Relaxed crystal structures

ZnAl2S4 (P3m1), relaxed in r2SCAN:
{"group": "P3m1", "cell": {"a": 3.663, "c": 11.865}, "sites": [["Al", "1a", 0, 0, 0.5], ["Al", "1b", "1/3", "2/3", 0.8063], ["Zn", "1c", "2/3", "1/3", 0.1882], ["S", "1b", "1/3", "2/3", 0.6181], ["S", "1c", "2/3", "1/3", 0.8791], ["S", "1c", "2/3", "1/3", 0.4049], ["S", "1b", "1/3", "2/3", 0.129]]}
